Relaxed surfaces of Ge2SSe3 (I212121)

Miller indices refer to the conventional cell with roughly a = 5.7 Å, b = 5.5 Å, c = 19.4 Å. A slab's termination, or an adsorbate's site, needn't be the most stable one. Unless it was free, the lattice is the bulk crystal's, which may come from another functional.

A (100) slab (16 Ge, 8 S and 24 Se atoms), relaxed in r2SCAN+rVV10:
48
Lattice="5.5646 0 0 0 19.1886 0 0 0 25.4813" pbc="T T F"
Se 5.289 7.436 6.949
Se 2.256 4.651 6.952
S 3.207 0.631 7.199
Se 4.894 2.098 7.216
Ge 1.026 6.224 8.4
Ge 3.68 8.79 8.384
Ge 3.713 3.879 8.621
Ge 1.509 1.258 8.678
S 0.227 18.928 9.64
Se 0.017 14.232 9.697
Se 2.917 16.797 9.725
Se 5.318 4.899 9.935
Se 2.496 7.164 9.909
Se 2.684 11.701 9.87
S 5.296 9.308 10.032
Se 2.57 2.621 10.238
Ge 4.229 15.479 11.183
Ge 1.459 17.89 11.248
Ge 1.383 13.07 11.261
Ge 4.173 10.602 11.373
S 2.709 19.17 12.566
Se 5.522 2.276 12.683
Se 2.733 14.413 12.696
Se 5.47 16.833 12.684
Se 2.831 4.819 12.785
Se 0.095 7.239 12.797
Se 0.043 11.87 12.799
S 2.856 9.575 12.916
Ge 1.392 1.008 14.108
Ge 4.182 3.476 14.22
Ge 4.105 8.296 14.234
Ge 1.336 5.884 14.299
Se 2.994 12.215 15.243
S 0.269 18.903 15.449
Se 0.247 14.493 15.546
Se 2.881 2.107 15.612
Se 3.068 16.758 15.572
Se 5.548 4.638 15.785
Se 2.648 7.203 15.756
S 5.338 9.333 15.841
Ge 4.056 10.853 16.803
Ge 1.852 13.474 16.861
Ge 4.538 15.819 17.082
Ge 1.885 18.384 17.097
S 2.357 10.225 18.283
Se 0.671 11.693 18.265
Se 3.308 14.245 18.53
Se 0.275 17.03 18.532

A (112) slab (12 Ge, 6 S and 18 Se atoms), relaxed in r2SCAN+rVV10 with the first 13 atoms held:
36
Lattice="7.9697 0 0 -0.0995 10.3884 0 0 0 25.8121" pbc="T T F"
Ge 3.013 7.415 11.127
S 1.09 8.506 11.504
S 4.937 8.452 11.634
Ge 1.071 4.396 12.03
Se 7.071 5.639 12.448
Se 3.041 5.569 12.616
Ge 7.098 1.41 12.947
Se 5.044 2.544 13.353
Se 1.182 2.498 13.463
Ge 5.056 8.779 13.85
Se 2.973 9.817 14.308
Se 7.138 9.836 14.262
Ge 7.098 5.888 14.806
Se 2.413 1.44 7.257
S 0.886 10.295 8.018
Se 7.009 6.89 8.599
Ge 5.064 5.956 8.764
Se 3.057 7.155 8.781
Se 4.998 3.627 8.86
Ge 2.793 2.749 9.214
Se 0.944 4.142 9.658
Ge 1.121 10.365 10.268
Se 7.048 0.948 10.632
Se 3.215 1.083 10.813
S 5.204 7.007 15.203
S 0.915 7.142 15.37
Ge 5.132 2.956 15.661
Se 3.08 4.212 15.91
Se 7.03 4.123 16.394
Ge 3.026 10.269 16.636
Ge 2.096 6.368 17.088
Se 5.151 1.097 17.169
Se 1.273 1.179 17.185
Se 3.231 8.241 17.999
Ge 2.695 3.123 18.159
S 1.275 5.115 18.64

A (101) slab (16 Ge, 8 S and 24 Se atoms), relaxed in r2SCAN+rVV10 with the first 14 atoms held:
48
Lattice="10.3889 0 0 -2.9806 10.7227 0 0 0 24.8374" pbc="T T F"
Ge 1.513 4.752 10.723
Ge 0.022 10.114 10.723
Se 6.412 1.782 11.133
Se 4.922 7.144 11.133
Se 3.359 3.737 11.812
Se 1.869 9.099 11.812
S 1.985 0.45 12.419
S 0.494 5.811 12.419
Se 9.499 2.556 13.025
Se 8.009 7.918 13.025
Se 6.403 4.668 13.704
Se 4.913 10.029 13.704
Ge 0.168 4.379 14.114
Ge -1.322 9.74 14.114
S 0.634 0.044 6.965
Se 6.53 7.558 7.53
Se 7.93 2.149 7.772
Se 4.909 4.262 8.239
Se 3.227 9.506 8.214
Ge 7.583 9.504 8.539
Se 3.214 1.029 8.976
Se 1.722 6.302 8.975
Ge 7.437 0.438 9.341
Ge 5.977 6.116 9.271
Ge 8.502 3.384 9.695
S -1.111 8.505 9.725
S 0.311 3.041 9.798
Ge 4.476 2.732 10
Ge 2.998 7.999 10.036
Se 8.04 5.53 10.377
Se 6.355 10.409 10.45
Se 3.475 6.734 14.379
Se 4.572 1.676 14.465
Ge 9.059 1.107 14.83
Ge 7.605 6.4 14.804
S 1.989 3.586 15.092
S 0.555 8.902 15.104
Ge 2.238 10.34 15.221
Ge 4.703 8.356 15.497
Ge 6.061 3.241 15.562
Se 0.628 0.244 15.859
Se -0.817 5.658 15.855
Ge 2.929 5.307 16.289
Se 7.942 2.206 16.6
Se 6.586 7.545 16.628
Se 3.405 9.556 17.096
Se 4.838 4.18 17.299
S 1.945 6.148 17.901

A (110) slab (12 Ge, 6 S and 18 Se atoms), relaxed in r2SCAN+rVV10 with the first 18 atoms held:
36
Lattice="7.9697 0 0 -3.9848 9.5943 0 0 0 25.9699" pbc="T T F"
S 5.273 0 10.923
Se 1.159 4.797 10.934
Ge 3.212 3.594 10.993
Ge 3.212 8.442 10.993
S 1.151 0 11.063
Se 5.266 4.797 11.053
Se -0.7 7.308 12.894
Ge 1.27 1.152 12.985
Se -0.813 2.286 13.01
Se 3.353 2.286 12.96
Ge 1.27 6 12.985
Se 3.239 7.308 13.076
S 1.388 0 14.906
Se 5.243 4.797 14.917
S 5.236 0 15.047
Ge -0.673 3.594 14.977
Se 1.381 4.797 15.036
Ge -0.673 8.442 14.977
Se 5.167 4.625 7.224
Se 6.419 1.251 7.465
S -0.314 8.574 7.712
Ge -1.09 3.457 8.462
Ge 4.661 0.662 8.872
Se 3.274 7.433 8.856
Ge 5.196 6.123 9.022
Se 2.888 2.262 9.063
Se -0.559 7.033 9.272
Se 3.345 7.349 16.656
Se -0.448 2.265 16.926
Ge 5.256 5.968 16.933
Ge 5.423 1.169 16.989
Se -0.76 7.32 17.112
Se 3.683 2.779 17.537
Se 4.92 4.347 18.717
Ge 3.184 7.942 18.939
S 1.617 9.568 18.87

A (011) slab (16 Ge, 8 S and 24 Se atoms), relaxed in r2SCAN+rVV10 with the first 18 atoms held:
48
Lattice="10.3889 0 0 3.1332 10.972 0 0 0 24.5889" pbc="T T F"
Se 8.673 4.891 10.399
Se 10.239 10.377 10.399
S 10.062 1.577 10.864
S 11.628 7.063 10.864
Ge 5.952 1.267 11.293
Ge 7.519 6.753 11.293
Se 2.532 3.776 11.673
Se 4.099 9.262 11.673
Se 4.053 0.237 12.294
Se 5.62 5.723 12.294
Se 7.214 2.439 12.916
Se 8.78 7.925 12.916
Ge 2.985 2.114 13.295
Ge 4.551 7.6 13.295
S 10.047 4.548 13.725
S 11.614 10.034 13.725
Se 1.021 1.142 14.19
Se 2.588 6.628 14.19
Se 6.148 0.767 6.953
Se 8.2 1.764 7.382
Se 9.668 7.044 7.548
Ge 4.557 2.558 7.798
Ge 7.687 5.603 8.033
S 13.005 9.625 8.329
S 1.228 4.091 8.409
Se 2.833 0.903 8.725
Se 4.512 6.543 8.969
Se 6.523 7.731 9.156
Ge 8.88 0.46 9.269
Ge 10.626 5.873 9.299
Ge 1.556 2.415 9.913
Se 5.72 3.124 9.913
Ge 3 8.154 9.95
Ge 7.507 0.862 14.603
Ge 8.945 6.312 14.715
Se 5.726 9.054 14.678
Ge 10.284 3.017 15.291
Ge 12.017 8.455 15.319
Se 4.341 2.403 15.441
Se 5.392 0.313 15.617
Se 7.056 5.657 15.874
S 10.127 7.564 16.174
S 8.598 1.914 16.257
Ge 2.222 1.249 16.566
Ge 6.418 7.961 16.798
Se 1.346 3.55 17.009
Se 2.899 9.164 17.222
Se 4.129 7.234 17.621

A (101) slab (16 Ge, 8 S and 24 Se atoms), relaxed in r2SCAN+rVV10:
48
Lattice="5.5646 0 0 0 20.0188 0 0 0 24.8374" pbc="T T F"
S 5.194 19.854 7.153
Se 0.044 8.373 7.581
Se 3.396 18.558 7.584
Se 0.271 15.848 8.149
Se 2.655 5.833 8.177
Ge 3.924 9.918 8.523
Ge 1.206 19.702 8.829
Se 5.346 3.413 8.955
Se 2.874 13.292 8.968
Ge 1.31 7.464 9.322
S 2.522 1.366 9.434
Ge 4.428 17.269 9.421
S 5.499 11.068 9.849
Ge 4.057 5.147 9.941
Ge 1.526 14.916 9.964
Se 2.729 8.922 10.476
Ge 1.308 2.836 10.665
Se 5.543 18.898 10.676
Ge 4.294 12.618 10.785
Se 2.832 16.623 11
Se 5.49 6.627 11.093
Se 2.81 4.269 11.765
Se 0.136 14.294 11.756
S 0.129 1.916 12.336
S 2.911 12.159 12.501
Se 0.028 9.806 13.072
Se 2.918 19.799 13.081
Se 2.707 7.448 13.744
Se 0.05 17.47 13.837
Ge 1.512 1.456 14.053
Ge 4.091 11.238 14.173
Se 2.761 15.195 14.161
Se 5.512 5.152 14.361
Ge 1.274 8.927 14.897
Ge 4.309 19.178 14.874
S 2.716 3.007 14.988
S 5.304 12.709 15.404
Ge 1.646 16.825 15.416
Ge 4.092 6.611 15.515
Se 0.092 0.783 15.869
Se 2.564 10.662 15.883
Ge 3.989 14.392 16.008
Ge 1.142 4.157 16.314
Se 5.438 8.242 16.66
Se 3.054 18.246 16.688
Se 2.827 5.702 17.256
Se 0.614 15.535 17.253
S 2.412 14.239 17.685

A (101) slab (16 Ge, 8 S and 24 Se atoms), relaxed in r2SCAN+rVV10:
48
Lattice="5.5646 0 0 0 20.0188 0 0 0 24.8374" pbc="T T F"
S 5.309 19.745 7.128
Se 0.058 8.395 7.566
Se 3.375 18.578 7.599
Se 0.234 15.805 8.138
Se 2.661 5.84 8.151
Ge 3.935 9.921 8.54
Ge 1.23 19.669 8.827
Se 5.351 3.411 8.927
Se 2.855 13.271 8.982
Ge 1.31 7.46 9.302
Ge 4.408 17.259 9.39
S 2.523 1.345 9.457
Ge 4.057 5.136 9.914
S 5.495 11.067 9.87
Ge 1.504 14.91 9.957
Se 2.742 8.903 10.472
Ge 1.297 2.827 10.648
Se 5.559 18.857 10.658
Ge 4.281 12.621 10.8
Se 2.825 16.612 10.983
Se 5.482 6.631 11.068
Se 2.798 4.275 11.738
Se 0.128 14.294 11.766
S 0.112 1.93 12.328
S 2.894 12.144 12.509
Se 0.015 9.799 13.1
Se 2.91 19.799 13.072
Se 2.699 7.443 13.769
Se 0.042 17.481 13.854
Ge 1.498 1.454 14.037
Ge 4.079 11.248 14.189
Se 2.777 15.236 14.18
Se 5.525 5.172 14.365
Ge 1.274 8.938 14.923
Ge 4.286 19.183 14.88
S 2.712 3.008 14.968
S 5.305 12.73 15.381
Ge 1.626 16.835 15.447
Ge 4.092 6.614 15.536
Se 0.072 0.804 15.856
Se 2.569 10.663 15.91
Ge 4.012 14.424 16.011
Ge 1.153 4.154 16.298
Se 5.443 8.234 16.686
Se 3.016 18.289 16.699
Se 0.593 15.515 17.238
Se 2.84 5.679 17.272
S 2.527 14.348 17.709

A (011) slab (16 Ge, 8 S and 24 Se atoms), relaxed in r2SCAN+rVV10 with the first 18 atoms held:
48
Lattice="5.7053 0 0 0 19.9792 0 0 0 24.5889" pbc="T T F"
Se 4.326 6.996 10.399
Se 1.474 16.986 10.399
S 1.426 9.242 10.864
S 4.279 19.232 10.864
Ge 2.853 5.375 11.293
Ge 0 15.365 11.293
Se 1.379 1.398 11.673
Se 4.232 11.388 11.673
Se 4.364 3.832 12.294
Se 1.512 13.822 12.294
Se 1.379 6.267 12.916
Se 4.232 16.256 12.916
Ge 2.853 2.289 13.295
Ge 0 12.279 13.295
S 4.279 8.412 13.725
S 1.426 18.402 13.725
Se 4.326 0.668 14.19
Se 1.474 10.658 14.19
Se 0.518 15.669 6.995
Se 4.64 17.329 7.368
Se 1.878 7.381 7.619
Ge 4.872 13.692 7.793
Ge 3.794 5.851 8.004
S 1.389 19.869 8.342
S 4.346 9.996 8.379
Se 1.238 12.435 8.708
Se 3.87 2.537 8.975
Se 2.169 4.137 9.133
Ge 2.865 8.646 9.305
Ge 5.647 18.36 9.266
Ge 0.091 10.851 9.905
Se 4 14.61 9.928
Ge 2.742 0.601 9.965
Ge 5.594 17.053 14.624
Se 1.147 3.044 14.661
Ge 2.943 6.803 14.683
Ge 0.012 9.008 15.284
Ge 2.795 19.274 15.323
Se 5.022 13.517 15.455
Se 1.017 15.118 15.614
Se 4.091 5.219 15.88
S 1.494 7.658 16.21
S 4.242 17.764 16.247
Ge 0.941 11.803 16.584
Ge 2.019 3.963 16.796
Se 4.73 10.274 16.97
Se 1.787 0.325 17.22
Se 3.371 1.985 17.593

A (110) slab (12 Ge, 6 S and 18 Se atoms), relaxed in r2SCAN+rVV10 with the first 18 atoms held:
36
Lattice="7.9697 0 0 -3.9848 9.5943 0 0 0 26.0328" pbc="T T F"
Se -0.7 7.308 10.934
Ge 1.27 1.152 11.025
Se -0.813 2.286 11.05
Se 3.353 2.286 11
Ge 1.27 6 11.025
Se 3.239 7.308 11.116
S 1.388 0 12.946
Ge -0.673 3.594 13.016
Se 5.243 4.797 12.957
Ge -0.673 8.442 13.016
S 5.236 0 13.087
Se 1.381 4.797 13.076
Se 3.384 7.308 14.917
Ge 5.354 1.152 15.008
Se -0.533 2.286 14.983
Se 3.271 2.286 15.033
Ge 5.354 6 15.008
Se -0.646 7.308 15.099
Ge 4.838 0.505 6.823
Se 3.211 2.254 6.997
Se 3.898 6.705 7.357
Se 4.956 5.159 8.723
S 5.471 0.101 8.939
Ge 3.134 3.566 8.995
Se 1.078 4.773 8.977
Ge 3.294 8.356 9.03
S -2.794 9.584 9.114
Se 1.419 4.889 16.889
S 5.45 0.064 16.975
Ge 3.419 3.658 16.955
Se 5.473 4.847 17.036
Ge 3.259 8.342 16.996
S -2.938 8.728 18.184
Se 3.376 3.053 19.23
Ge 2.031 5.088 19.213
Se 3.279 7.391 19.204

A (001) slab (16 Ge, 8 S and 24 Se atoms), relaxed in r2SCAN+rVV10 with the first 26 atoms held:
48
Lattice="7.9697 0 0 0.1989 7.9672 0 0 0 33.0886" pbc="T T F"
Ge 5.056 2.988 11.798
Ge 1.17 6.971 11.798
S 1.09 0.926 12.95
S 4.937 1.066 12.95
S 5.174 4.909 12.95
S 1.052 5.05 12.95
Ge 3.013 0.996 14.102
Ge 7.098 4.979 14.102
Se 7.071 2.897 15.237
Se 3.041 3.079 15.237
Se 3.185 6.88 15.237
Se 7.125 7.062 15.237
Ge 1.071 2.988 16.544
Ge 5.155 6.971 16.544
Se 0.96 0.936 17.748
Se 5.067 1.055 17.748
Se 5.044 4.92 17.748
Se 1.182 5.039 17.748
Ge 3.013 0.996 18.951
Ge 7.098 4.979 18.951
Se 3.154 2.963 20.258
Se 6.958 3.013 20.258
Se 7.238 6.946 20.258
Se 3.072 6.996 20.258
Ge 1.071 2.988 21.393
Ge 5.155 6.971 21.393
Ge 1.17 6.971 6.554
Se 4.953 0.173 7.926
Se 0.818 0.997 7.917
Se 1.323 4.978 7.917
Se 5.158 5.802 7.926
Ge 6.899 0.673 9.303
Ge 3.212 5.302 9.303
Se 6.98 2.799 10.396
Se 3.131 3.176 10.396
Se 7.108 6.757 10.687
Se 3.202 7.186 10.687
S 1.055 1.065 22.468
S 1.086 4.91 22.468
S 5.146 0.837 22.699
S 4.965 5.139 22.699
Ge 7.163 0.934 23.685
Ge 2.948 5.041 23.685
Se 2.341 6.986 25.009
Se 7.969 6.956 25.009
Se 7.066 2.857 25.058
Se 3.045 3.119 25.058
Ge 5.056 2.988 26.385

A (001) slab (16 Ge, 8 S and 24 Se atoms), relaxed in r2SCAN+rVV10:
48
Lattice="5.7053 0 0 0 11.1293 0 0 0 33.0886" pbc="T T F"
Se 4.248 2.468 6.515
Se 4.248 8.033 6.515
Ge 5.271 1.714 8.249
Ge 5.271 7.278 8.249
Se 4.239 5.487 9.331
Se 4.239 11.051 9.331
Se 1.38 2.714 9.373
Se 1.38 8.279 9.373
Ge 0.03 4.203 10.63
Ge 0.03 9.768 10.63
S 4.28 2.894 11.744
S 4.28 8.458 11.744
S 1.439 5.499 11.772
S 1.439 11.063 11.772
Ge 2.86 4.18 12.903
Ge 2.86 9.745 12.903
Se 4.328 0.086 14.042
Se 1.384 2.714 14.041
Se 4.328 5.651 14.042
Se 1.384 8.279 14.041
Ge 2.853 1.397 15.343
Ge 2.853 6.962 15.343
Se 1.343 0.006 16.544
Se 4.362 2.788 16.545
Se 1.343 5.571 16.544
Se 4.362 8.353 16.545
Ge 2.852 4.179 17.745
Ge 2.852 9.744 17.745
Se 1.377 2.868 19.046
Se 4.322 5.497 19.048
Se 1.377 8.433 19.046
Se 4.322 11.061 19.048
Ge 2.846 1.398 20.185
Ge 2.846 6.962 20.185
S 1.426 0.112 21.345
S 4.266 2.716 21.316
S 1.426 5.676 21.345
S 4.266 8.281 21.316
Ge 5.676 1.421 22.459
Ge 5.676 6.986 22.459
Se 4.325 5.497 23.715
Se 4.325 11.061 23.715
Se 1.466 2.705 23.757
Se 1.466 8.269 23.757
Ge 0.435 4.496 24.84
Ge 0.435 10.061 24.84
Se 1.458 5.25 26.573
Se 1.458 10.815 26.573

A (101) slab (24 Ge, 12 S and 36 Se atoms), relaxed in r2SCAN+rVV10 with the first 30 atoms held:
72
Lattice="10.3889 0 0 -2.9806 10.7227 0 0 0 30.306" pbc="T T F"
Se 3.359 3.737 11.812
Se 1.869 9.099 11.812
S 1.985 0.45 12.419
S 0.494 5.811 12.419
Se 9.499 2.556 13.025
Se 8.009 7.918 13.025
Se 6.403 4.668 13.704
Se 4.913 10.029 13.704
Ge 0.168 4.379 14.114
Ge -1.322 9.74 14.114
Se 4.818 1.423 14.456
Se 3.328 6.785 14.456
Ge 9.047 1.071 14.81
Ge 7.557 6.432 14.81
S 1.97 3.537 15.153
S 0.48 8.899 15.153
Ge 6.08 3.134 15.496
Ge 4.589 8.495 15.496
Se 0.621 0.257 15.85
Se -0.869 5.618 15.85
Ge 3.079 5.188 16.192
Ge 1.589 10.549 16.192
Se 7.978 2.218 16.602
Se 6.488 7.579 16.602
Se 4.926 4.173 17.281
Se 3.435 9.534 17.281
S 3.551 0.885 17.887
S 2.061 6.247 17.887
Se 0.677 2.992 18.494
Se -0.813 8.353 18.494
S -2.137 10.718 7.01
Se 6.517 7.554 7.461
Se 7.972 2.072 7.618
Se 4.888 4.236 8.179
Se 3.129 9.436 8.173
Ge 7.657 9.418 8.511
Se 3.227 1.035 8.97
Se 1.621 6.185 8.999
Ge 7.491 0.331 9.162
Ge 5.947 6.1 9.199
Ge 8.399 3.294 9.612
S 0.223 2.931 9.821
S -1.088 8.448 9.768
Ge 4.504 2.746 9.985
Ge 2.888 7.925 10.013
Se 8.018 5.487 10.252
Se 6.34 10.293 10.367
Ge 0.005 10.112 10.714
Ge 1.399 4.622 10.763
Se 6.691 1.877 10.952
Se 4.821 7.056 11.058
Se 8.073 5.092 19.221
Se 6.231 10.396 19.372
Ge 0.368 10.135 19.531
Ge 1.792 4.814 19.611
Se 6.215 2.115 19.981
Se 5.084 7.082 19.959
Ge 0.259 1.528 20.302
Ge -1.164 6.85 20.303
S 2.244 9.339 20.52
S 3.579 3.955 20.575
Ge 6.956 0.052 20.688
Ge 7.691 3.664 21.076
Ge 6.236 8.678 21.181
Se 2.211 0.587 21.273
Se 0.819 6.121 21.343
Ge 4.52 5.63 21.839
Se 9.589 2.627 22.1
Se -2.172 7.959 22.172
Se 4.923 9.955 22.696
Se 6.468 4.574 22.832
S 3.528 6.459 23.451
